Relaxed structures from a DFT study of the hcp Ru(0001) / Hf-terminated CuAl2-type Hf2Si(110) junction

They can include metastable forms and reference structures, such as a clean host or a free molecule. Learned potentials proposed many of the starting structures, and made any amorphous part.

The stack (Hf10Ru18Si6), relaxed in r2SCAN under constraints:
34
Lattice="5.3586 0 0 -2.7472 4.6002 0 0 0 35" pbc="T T F"
Ru -0.026 1.535 6.5
Ru 2.654 1.535 6.5
Ru -1.399 3.835 6.5
Ru 1.28 3.835 6.5
Ru -1.371 2.298 8.647
Ru 1.309 2.298 8.647
Ru -2.744 4.598 8.647
Ru -0.065 4.598 8.647
Ru -0.037 1.546 10.77
Ru 2.674 1.524 10.767
Ru -1.415 3.844 10.781
Ru 1.265 3.846 10.77
Ru 1.356 2.28 12.831
Ru 5.253 0.065 12.875
Ru -1.37 2.327 12.983
Ru -0.057 4.564 12.994
Ru 0.377 2.711 15.073
Ru -1.849 4.156 15.056
Hf 3.292 1.155 15.469
Si 0.624 1.127 16.837
Si 1.941 3.448 16.783
Hf -0.739 3.436 17.596
Hf 4.579 0.406 19.105
Hf 2.036 1.87 19.1
Hf -0.743 3.436 20.539
Si 0.631 1.136 21.389
Si 1.936 3.437 21.391
Hf 3.31 1.137 22.225
Hf 0.526 2.717 23.677
Hf -2.012 4.157 23.677
Hf 3.31 1.137 25.129
Si 0.631 1.137 25.977
Si 1.936 3.437 25.977
Hf -0.743 3.437 26.824

The stack (Hf10Ru18Si6), relaxed in r2SCAN under constraints:
34
Lattice="5.3586 0 0 -2.7472 4.6002 0 0 0 35" pbc="T T F"
Ru -0.026 1.535 6.5
Ru 2.654 1.535 6.5
Ru -1.399 3.835 6.5
Ru 1.28 3.835 6.5
Ru -1.371 2.298 8.647
Ru 1.309 2.298 8.647
Ru -2.744 4.598 8.647
Ru -0.065 4.598 8.647
Ru -0.01 1.54 10.771
Ru 2.666 1.545 10.777
Ru -1.385 3.844 10.771
Ru 1.26 3.829 10.769
Ru 2.584 4.571 12.836
Ru -1.266 2.349 12.868
Ru 2.643 0.018 12.994
Ru 1.349 2.274 12.989
Ru 0.807 0.622 15.089
Ru 3.208 1.716 15.074
Hf 0.681 3.489 15.44
Si -2.018 3.468 16.759
Si -0.662 1.205 16.862
Hf 2.019 1.18 17.609
Hf -0.704 2.788 19.127
Hf 2.016 4.183 19.124
Hf 2.028 1.186 20.572
Si -0.651 1.185 21.408
Si 0.656 3.486 21.421
Hf -2.024 3.486 22.25
Hf 3.298 0.465 23.702
Hf 0.76 1.906 23.702
Hf -2.024 3.486 25.154
Si -0.65 1.185 26.002
Si 0.655 3.486 26.002
Hf 2.029 1.185 26.849

The stack (Hf10Ru18Si6), relaxed in r2SCAN under constraints:
34
Lattice="5.3586 0 0 -2.7472 4.6002 0 0 0 35" pbc="T T F"
Ru -0.026 1.535 6.5
Ru 2.654 1.535 6.5
Ru -1.399 3.835 6.5
Ru 1.28 3.835 6.5
Ru -1.371 2.298 8.647
Ru 1.309 2.298 8.647
Ru -2.744 4.598 8.647
Ru -0.065 4.598 8.647
Ru -0.012 1.544 10.77
Ru 2.635 1.528 10.769
Ru -1.383 3.84 10.771
Ru 1.293 3.844 10.777
Ru 3.958 2.273 12.839
Ru 0.11 0.05 12.866
Ru 1.274 2.314 12.989
Ru -0.021 4.569 12.993
Ru -0.543 2.901 15.09
Ru 1.858 3.993 15.074
Hf 2.066 1.171 15.44
Si -0.629 1.147 16.759
Si -2.016 3.48 16.863
Hf 0.665 3.457 17.609
Hf 0.687 0.464 19.128
Hf 3.407 1.859 19.124
Hf 0.673 3.462 20.572
Si 2.047 1.162 21.421
Si -2.006 3.461 21.407
Hf -0.633 1.162 22.249
Hf 1.942 2.742 23.701
Hf -0.596 4.182 23.701
Hf -0.633 1.162 25.154
Si 2.047 1.162 26.001
Si -2.006 3.462 26.001
Hf 0.673 3.462 26.849

The stack (Hf10Ru19Si6), relaxed in r2SCAN under constraints:
35
Lattice="5.3586 0 0 -2.7472 4.6002 0 0 0 35" pbc="T T F"
Ru -0.026 1.535 6.5
Ru 2.654 1.535 6.5
Ru -1.399 3.835 6.5
Ru 1.28 3.835 6.5
Ru -1.371 2.298 8.647
Ru 1.309 2.298 8.647
Ru -2.744 4.598 8.647
Ru -0.065 4.598 8.647
Ru -0.039 1.537 10.776
Ru 2.667 1.537 10.776
Ru -1.399 3.822 10.786
Ru 1.282 3.834 10.811
Ru 1.31 2.292 12.904
Ru -0.058 4.592 12.911
Ru 2.613 4.592 12.914
Ru -1.37 2.316 13.001
Ru 2.69 1.517 15.041
Ru -0.073 1.511 15.06
Ru -1.404 3.856 15.178
Hf 1.278 3.686 15.386
Si 0.132 0.414 17.225
Si 2.521 0.418 17.187
Hf -1.378 2.626 17.675
Hf 1.217 4.26 19.372
Hf 1.395 1.187 19.464
Hf -1.381 2.744 20.791
Si -0.027 0.426 21.681
Si 1.296 2.755 21.682
Hf 2.661 0.441 22.509
Hf -0.123 2.021 23.961
Hf 2.698 3.462 23.961
Hf 2.661 0.441 25.414
Si -0.018 0.441 26.261
Si 1.287 2.742 26.261
Hf -1.392 2.742 27.109

One of the parted halves (Ru20), relaxed in r2SCAN with the first 8 atoms held:
20
Lattice="5.3586 0 0 -2.7472 4.6002 0 0 0 35" pbc="T T F"
Ru -0.026 1.535 6.5
Ru 2.654 1.535 6.5
Ru -1.399 3.835 6.5
Ru 1.28 3.835 6.5
Ru -1.371 2.298 8.647
Ru 1.309 2.298 8.647
Ru -2.744 4.598 8.647
Ru -0.065 4.598 8.647
Ru -0.026 1.539 10.793
Ru 2.653 1.54 10.793
Ru -1.4 3.84 10.793
Ru 1.28 3.84 10.793
Ru -1.371 2.299 12.955
Ru 1.309 2.299 12.956
Ru -2.744 4.599 12.957
Ru -0.065 4.599 12.956
Ru -0.03 1.539 15.027
Ru 2.649 1.539 15.027
Ru -1.404 3.84 15.027
Ru 1.275 3.84 15.027

One of the parted halves (Hf10Si6), relaxed in r2SCAN with the first 7 atoms held:
16
Lattice="5.3586 0 0 -2.7472 4.6002 0 0 0 35" pbc="T T F"
Hf 3.31 1.137 22.225
Hf 0.526 2.717 23.677
Hf -2.012 4.157 23.677
Hf 3.31 1.137 25.129
Si 0.631 1.137 25.977
Si 1.936 3.437 25.977
Hf -0.743 3.437 26.824
Hf 3.311 1.137 16.197
Si 0.632 1.136 16.782
Si 1.937 3.437 16.789
Hf -0.742 3.436 17.642
Hf 4.588 0.415 19.085
Hf 2.034 1.858 19.085
Hf -0.742 3.437 20.587
Si 0.631 1.136 21.386
Si 1.937 3.437 21.384
